Relaxed crystal structures

CuGe7V8O32 (Cm), relaxed in r2SCAN+U:
{"group": "Im", "cell": {"a": 8.643, "b": 12.501, "c": 8.587, "beta": 94.25}, "sites": [["Cu", "2a", -0.0023, 0, -0.0027], ["Ge", "2a", 0.5041, 0, 0.5029], ["Ge", "2a", 0.3875, 0, 0.8691], ["Ge", "2a", 0.8708, 0, 0.3826], ["Ge", "4b", 0.5002, 0.2502, -0.0002], ["Ge", "4b", 0.875, 0.2505, 0.8748], ["V", "2a", 0.2357, 0, 0.2346], ["V", "2a", 0.7634, 0, 0.7645], ["V", "2a", 0.1347, 0, 0.6164], ["V", "2a", 0.6145, 0, 0.1364], ["V", "4b", 0.2498, 0.2494, 0.7494], ["V", "4b", 0.1229, 0.2493, 0.1221], ["O", "2a", 0.2477, 0, 0.0408], ["O", "2a", 0.0324, 0, 0.2301], ["O", "2a", 0.7213, 0, 0.5287], ["O", "2a", 0.531, 0, 0.72], ["O", "2a", 0.9677, 0, 0.7676], ["O", "2a", 0.7498, 0, 0.9596], ["O", "2a", 0.4753, 0, 0.2815], ["O", "2a", 0.2811, 0, 0.4788], ["O", "4b", 0.7202, 0.2512, 0.0261], ["O", "4b", 0.5268, 0.2493, 0.2201], ["O", "4b", 0.4776, 0.2502, 0.7801], ["O", "4b", 0.2807, 0.2503, 0.978], ["O", "4b", 0.4981, 0.0985, 0.9989], ["O", "4b", 0.9988, 0.0975, 0.498], ["O", "4b", 0.9978, 0.1561, 0.9976], ["O", "4b", 0.4974, 0.1505, 0.4971], ["O", "4b", 0.2545, 0.0974, 0.7585], ["O", "4b", 0.7565, 0.0974, 0.2522], ["O", "4b", 0.2541, 0.1496, 0.2556], ["O", "4b", 0.7546, 0.1527, 0.7527]]}

CuGe7V8O32 (Cm), relaxed in HSE06:
{"group": "Im", "cell": {"a": 8.628, "b": 12.467, "c": 8.572, "beta": 94.6}, "sites": [["Cu", "2a", -0.0026, 0, -0.0025], ["Ge", "2a", 0.505, 0, 0.5039], ["Ge", "2a", 0.3891, 0, 0.8673], ["Ge", "2a", 0.8686, 0, 0.3848], ["Ge", "4b", 0.4999, 0.2502, -0.0005], ["Ge", "4b", 0.8751, 0.2505, 0.8749], ["V", "2a", 0.2334, 0, 0.2329], ["V", "2a", 0.7654, 0, 0.7664], ["V", "2a", 0.1372, 0, 0.6134], ["V", "2a", 0.6115, 0, 0.1388], ["V", "4b", 0.2495, 0.2494, 0.7492], ["V", "4b", 0.1232, 0.2498, 0.1222], ["O", "2a", 0.2506, 0, 0.0434], ["O", "2a", 0.0356, 0, 0.2324], ["O", "2a", 0.7209, 0, 0.5295], ["O", "2a", 0.531, 0, 0.7196], ["O", "2a", 0.9639, 0, 0.7651], ["O", "2a", 0.7468, 0, 0.9568], ["O", "2a", 0.4758, 0, 0.2821], ["O", "2a", 0.281, 0, 0.4786], ["O", "4b", 0.7202, 0.2515, 0.027], ["O", "4b", 0.5276, 0.2491, 0.2201], ["O", "4b", 0.4764, 0.25, 0.7796], ["O", "4b", 0.2799, 0.2504, 0.9772], ["O", "4b", 0.4983, 0.0982, 0.9992], ["O", "4b", 0.999, 0.0971, 0.4981], ["O", "4b", 0.998, 0.1563, 0.998], ["O", "4b", 0.4976, 0.1506, 0.4975], ["O", "4b", 0.2532, 0.097, 0.7582], ["O", "4b", 0.7563, 0.097, 0.2513], ["O", "4b", 0.2536, 0.1496, 0.2552], ["O", "4b", 0.7539, 0.1534, 0.7526]]}

PdGe7V8O32 (Fmm2), relaxed in r2SCAN+U:
{"group": "Fmm2", "cell": {"a": 12.506, "b": 12.521, "c": 11.824}, "sites": [["Pd", "4a", 0, 0, 0], ["Ge", "4a", 0, 0, 0.4996], ["Ge", "8b", 0.25, 0.25, 0.2495], ["Ge", "8c", 0, 0.2482, 0.3742], ["Ge", "8d", 0.2483, 0, 0.6254], ["V", "4a", 0, 0, 0.2515], ["V", "4a", 0, 0, 0.7498], ["V", "8b", 0.25, 0.25, 0.0003], ["V", "8c", 0, 0.2485, 0.6255], ["V", "8d", 0.2495, 0, 0.3751], ["O", "8c", 0, 0.0971, 0.3775], ["O", "8c", 0, 0.0993, 0.6189], ["O", "8c", 0, 0.0995, 0.8697], ["O", "8c", 0, 0.102, 0.1269], ["O", "8d", 0.1507, 0, 0.2438], ["O", "8d", 0.151, 0, 0.7446], ["O", "8d", 0.1518, 0, 0.502], ["O", "8d", 0.1579, 0, 0.0009], ["O", "16e", 0.0973, 0.25, 0.2519], ["O", "16e", 0.0991, 0.2488, 0.9941], ["O", "16e", 0.2494, 0.1508, 0.3692], ["O", "16e", 0.2495, 0.1529, 0.6267]]}

MnGe7V8O32 (Fmm2), relaxed in r2SCAN+U:
{"group": "Fmm2", "cell": {"a": 12.479, "b": 12.485, "c": 11.78}, "sites": [["Mn", "4a", 0, 0, 0], ["Ge", "4a", 0, 0, 0.499], ["Ge", "8b", 0.25, 0.25, 0.2492], ["Ge", "8c", 0, 0.2489, 0.3742], ["Ge", "8d", 0.2497, 0, 0.6247], ["V", "4a", 0, 0, 0.2489], ["V", "4a", 0, 0, 0.7526], ["V", "8b", 0.25, 0.25, 0.0002], ["V", "8c", 0, 0.2487, 0.6251], ["V", "8d", 0.2492, 0, 0.8758], ["O", "8c", 0, 0.0971, 0.3764], ["O", "8c", 0, 0.0976, 0.8759], ["O", "8c", 0, 0.0997, 0.1198], ["O", "8c", 0, 0.0997, 0.6189], ["O", "8d", 0.1503, 0, 0.744], ["O", "8d", 0.1506, 0, 0.244], ["O", "8d", 0.1527, 0, 0.5018], ["O", "8d", 0.1535, 0, 0.0014], ["O", "16e", 0.0972, 0.2499, 0.2515], ["O", "16e", 0.0995, 0.2499, 0.4938], ["O", "16e", 0.2498, 0.1505, 0.8688], ["O", "16e", 0.25, 0.1528, 0.1266]]}

NiGe7V8O32 (Fmm2), relaxed in r2SCAN+U:
{"group": "Fmm2", "cell": {"a": 12.517, "b": 12.645, "c": 11.695}, "sites": [["Ni", "4a", 0, 0, 0], ["Ge", "4a", 0, 0, 0.4939], ["Ge", "8b", 0.25, 0.25, 0.2478], ["Ge", "8c", 0, 0.2417, 0.3704], ["Ge", "8d", 0.249, 0, 0.623], ["V", "4a", 0, 0, 0.2316], ["V", "4a", 0, 0, 0.7647], ["V", "8b", 0.25, 0.25, 0.4982], ["V", "8c", 0, 0.2389, 0.6226], ["V", "8d", 0.2497, 0, 0.3757], ["O", "8c", 0, 0.0952, 0.3718], ["O", "8c", 0, 0.0975, 0.6192], ["O", "8c", 0, 0.1013, 0.8617], ["O", "8c", 0, 0.1023, 0.1348], ["O", "8d", 0.1492, 0, 0.7436], ["O", "8d", 0.1497, 0, 0.5006], ["O", "8d", 0.1526, 0, 0.2436], ["O", "8d", 0.1576, 0, 0.0003], ["O", "16e", 0.0974, 0.2484, 0.9926], ["O", "16e", 0.0978, 0.2497, 0.7493], ["O", "16e", 0.2487, 0.1532, 0.6246], ["O", "16e", 0.2498, 0.1514, 0.3687]]}

CuGe7V8O32 (Cm), relaxed in r2SCAN:
{"group": "Im", "cell": {"a": 8.639, "b": 12.497, "c": 8.585, "beta": 94.32}, "sites": [["Cu", "2a", -0.0025, 0, -0.003], ["Ge", "2a", 0.5045, 0, 0.503], ["Ge", "2a", 0.3879, 0, 0.8688], ["Ge", "2a", 0.8705, 0, 0.3828], ["Ge", "4b", 0.5, 0.2502, -0.0005], ["Ge", "4b", 0.8748, 0.2506, 0.8744], ["V", "2a", 0.2349, 0, 0.2337], ["V", "2a", 0.764, 0, 0.7649], ["V", "2a", 0.1352, 0, 0.6156], ["V", "2a", 0.6142, 0, 0.1368], ["V", "4b", 0.2494, 0.2493, 0.749], ["V", "4b", 0.1226, 0.2487, 0.1216], ["O", "2a", 0.2477, 0, 0.0402], ["O", "2a", 0.0322, 0, 0.2306], ["O", "2a", 0.7214, 0, 0.5288], ["O", "2a", 0.5311, 0, 0.72], ["O", "2a", 0.9676, 0, 0.7667], ["O", "2a", 0.7495, 0, 0.9597], ["O", "2a", 0.4754, 0, 0.2815], ["O", "2a", 0.2812, 0, 0.4788], ["O", "4b", 0.7204, 0.2511, 0.0261], ["O", "4b", 0.527, 0.2494, 0.2201], ["O", "4b", 0.4774, 0.2504, 0.7797], ["O", "4b", 0.2805, 0.2502, 0.9777], ["O", "4b", 0.4983, 0.0985, 0.9992], ["O", "4b", 0.9992, 0.0975, 0.4981], ["O", "4b", 0.9981, 0.1561, 0.9977], ["O", "4b", 0.4976, 0.1506, 0.4971], ["O", "4b", 0.2546, 0.0974, 0.7582], ["O", "4b", 0.7563, 0.0975, 0.2521], ["O", "4b", 0.254, 0.1496, 0.2552], ["O", "4b", 0.7541, 0.1528, 0.7522]]}

UGe7V8O32 (Fmm2), relaxed in r2SCAN+U:
{"group": "Fmm2", "cell": {"a": 12.652, "b": 12.663, "c": 11.9}, "sites": [["U", "4a", 0, 0, -0.0007], ["Ge", "4a", 0, 0, 0.4981], ["Ge", "8b", 0.25, 0.25, 0.2501], ["Ge", "8c", 0, 0.2441, 0.3735], ["Ge", "8d", 0.2417, 0, 0.6263], ["V", "4a", 0, 0, 0.255], ["V", "4a", 0, 0, 0.7435], ["V", "8b", 0.25, 0.25, -0.0004], ["V", "8c", 0, 0.2414, 0.6261], ["V", "8d", 0.2413, 0, 0.37], ["O", "8c", 0, 0.0971, 0.3793], ["O", "8c", 0, 0.0995, 0.617], ["O", "8c", 0, 0.1046, 0.8674], ["O", "8c", 0, 0.1033, 0.1305], ["O", "8d", 0.1512, 0, 0.2427], ["O", "8d", 0.1534, 0, 0.7475], ["O", "8d", 0.1472, 0, 0.5023], ["O", "8d", 0.1646, 0, 0.0047], ["O", "16e", 0.0972, 0.249, 0.2519], ["O", "16e", 0.0978, 0.2472, 0.9951], ["O", "16e", 0.2487, 0.1521, 0.3712], ["O", "16e", 0.2478, 0.1532, 0.6271]]}
